Relaxed structures: Y5Ni2As

One point defect at a time was put into Y5Ni2As: Ni vacancy; As vacancy; Y vacancy (3-fold site). The perfect cell has 32 atoms. Its lattice was held, and the atoms relaxed.

Y5Ni2As (Fmmm), relaxed in r2SCAN:
{"group": "Fmmm", "cell": {"a": 10.682, "b": 10.682, "c": 12.924}, "sites": [["As", "8f", 0.25, 0.25, 0.25], ["Ni", "8g", 0.1295, 0, 0], ["Ni", "8h", 0, 0.1298, 0.5], ["Y", "8e", 0.25, 0.25, 0], ["Y", "16m", 0, 0.1588, 0.1411], ["Y", "16n", 0.1589, 0, 0.359]]}

Y5Ni2As (Fmmm), relaxed in PBEsol:
{"group": "Fmmm", "cell": {"a": 10.518, "b": 10.518, "c": 12.841}, "sites": [["As", "8f", 0.25, 0.25, 0.25], ["Ni", "8g", 0.128, 0, 0], ["Ni", "8h", 0, 0.1284, 0.5], ["Y", "8e", 0.25, 0.25, 0], ["Y", "16m", 0, 0.1598, 0.1417], ["Y", "16n", 0.1599, 0, 0.3584]]}

A neutral Ni vacancy in Y5Ni2As (Fmmm), 32-atom cell, relaxed in r2SCAN:
{"group": "Cmm2", "cell": {"a": 10.682, "b": 12.924, "c": 10.682}, "sites": [["As", "4c", 0.25, 0.25, 0.0014], ["As", "4c", 0.25, 0.25, 0.4981], ["Ni", "2a", 0, 0, 0.618], ["Ni", "2a", 0, 0, 0.8819], ["Ni", "2b", 0, 0.5, 0.3875], ["Ni", "4d", 0.1288, 0.5, 0.7548], ["Ni", "4d", 0.1337, 0, 0.248], ["Y", "4d", 0.2398, 0, 0.9952], ["Y", "4d", 0.2498, 0.5, 0.4977], ["Y", "4e", 0, 0.1418, 0.4086], ["Y", "4e", 0, 0.1425, 0.0946], ["Y", "4e", 0, 0.3571, 0.9065], ["Y", "4e", 0, 0.3588, 0.5922], ["Y", "8f", 0.1586, 0.3589, 0.2511], ["Y", "8f", 0.1592, 0.1411, 0.748]]}

A neutral Ni vacancy in Y5Ni2As (Fmmm), 32-atom cell, relaxed in PBEsol:
{"group": "Cmm2", "cell": {"a": 10.518, "b": 12.841, "c": 10.518}, "sites": [["As", "4c", 0.25, 0.25, 0.0014], ["As", "4c", 0.25, 0.25, 0.4978], ["Ni", "2a", 0, 0, 0.6199], ["Ni", "2a", 0, 0, 0.8797], ["Ni", "2b", 0, 0.5, 0.3856], ["Ni", "4d", 0.1278, 0.5, 0.755], ["Ni", "4d", 0.1311, 0, 0.2485], ["Y", "4d", 0.24, 0, 0.9949], ["Y", "4d", 0.2499, 0, 0.4973], ["Y", "4e", 0, 0.1429, 0.4098], ["Y", "4e", 0, 0.1431, 0.0938], ["Y", "4e", 0, 0.3565, 0.9094], ["Y", "4e", 0, 0.3587, 0.5921], ["Y", "8f", 0.1593, 0.3587, 0.2504], ["Y", "8f", 0.16, 0.1421, 0.7478]]}

A neutral As vacancy in Y5Ni2As (Fmmm), 32-atom cell, relaxed in r2SCAN:
{"group": "C222", "cell": {"a": 10.682, "b": 12.924, "c": 10.682}, "sites": [["As", "2a", 0, 0, 0], ["As", "2c", 0, 0.5, 0.5], ["As", "2d", 0, 0, 0.5], ["Ni", "4k", 0.25, 0.25, 0.6188], ["Ni", "4k", 0.25, 0.25, 0.8819], ["Ni", "8l", 0.1188, 0.25, 0.2483], ["Y", "4g", 0, 0.2401, 0], ["Y", "4h", 0, 0.2493, 0.5], ["Y", "8l", 0.091, 0.3878, 0.7465], ["Y", "8l", 0.0928, 0.1081, 0.7485], ["Y", "8l", 0.2491, 0.1106, 0.093], ["Y", "8l", 0.2495, 0.3909, 0.4087]]}

A neutral As vacancy in Y5Ni2As (Fmmm), 32-atom cell, relaxed in PBEsol:
{"group": "C222", "cell": {"a": 10.518, "b": 12.841, "c": 10.518}, "sites": [["As", "2a", 0, 0, 0], ["As", "2c", 0, 0.5, 0.5], ["As", "2d", 0, 0, 0.5], ["Ni", "4k", 0.25, 0.25, 0.6207], ["Ni", "4k", 0.25, 0.25, 0.8803], ["Ni", "8l", 0.1205, 0.2501, 0.2484], ["Y", "4g", 0, 0.2404, 0], ["Y", "4h", 0, 0.2503, 0.5], ["Y", "8l", 0.0901, 0.3887, 0.747], ["Y", "8l", 0.0917, 0.1075, 0.7484], ["Y", "8l", 0.2493, 0.11, 0.092], ["Y", "8l", 0.2499, 0.3915, 0.4099]]}

A neutral Y vacancy (3-fold site) in Y5Ni2As (Fmmm), 32-atom cell, relaxed in r2SCAN:
31
Lattice="-3.7766 3.7766 6.4621 3.7766 -3.7766 6.4621 7.5532 7.5532 0" pbc="T T T"
Y 2.56 1.111 1.753
Y 5.112 6.396 1.848
As 0.027 0.044 3.179
As 3.93 3.706 3.311
Y 4.974 1.198 4.401
Y 2.525 -1.251 4.465
Y 2.46 6.237 4.534
Y 4.974 8.75 4.618
Y 1.411 2.7 4.689
Y 6.225 4.901 4.723
Ni 4.573 -0.973 6.309
Y 0.07 0.002 6.335
Ni 2.803 0.796 6.309
Ni -0.955 2.821 6.364
Ni 0.937 4.714 6.45
Ni 4.789 6.631 6.406
Ni 2.854 8.566 6.406
Ni 6.735 2.958 6.53
Ni 8.634 4.857 6.5
Y 6.735 0.342 7.087
Y 4.118 2.959 7.087
Y 2.519 6.296 8.043
Y 1.111 2.56 8.215
Y 4.944 8.72 8.178
Y 6.396 5.112 8.31
Y 2.721 -1.055 8.363
As 0.044 0.027 9.641
As 3.706 3.93 9.773
Y 2.7 1.411 11.151
Y 4.901 6.225 11.185
Y 0.002 0.07 12.797

A neutral Y vacancy (3-fold site) in Y5Ni2As (Fmmm), 32-atom cell, relaxed in PBEsol:
31
Lattice="-3.7186 3.7186 6.4205 3.7186 -3.7186 6.4205 7.4372 7.4372 0" pbc="T T T"
Y 2.518 1.113 1.757
Y 5.032 6.284 1.841
As 0.015 0.046 3.175
As 3.859 3.669 3.283
Y 2.479 -1.24 4.438
Y 4.894 1.175 4.379
Y 2.409 6.128 4.51
Y 1.378 2.635 4.645
Y 4.896 8.614 4.591
Y 6.14 4.856 4.672
Ni 4.515 -0.967 6.275
Y 0.072 0.003 6.315
Ni 2.752 0.796 6.275
Ni -0.942 2.776 6.336
Ni 0.91 4.629 6.409
Ni 4.69 6.515 6.375
Ni 2.796 8.409 6.375
Ni 6.654 2.935 6.459
Ni 8.5 4.782 6.458
Y 6.697 0.329 6.984
Y 4.048 2.978 6.984
Y 2.471 6.189 8.017
Y 4.872 8.59 8.142
Y 1.113 2.518 8.177
Y 2.67 -1.049 8.313
Y 6.284 5.032 8.262
As 0.046 0.015 9.595
As 3.669 3.859 9.704
Y 2.635 1.378 11.066
Y 4.856 6.14 11.093
Y 0.003 0.072 12.735
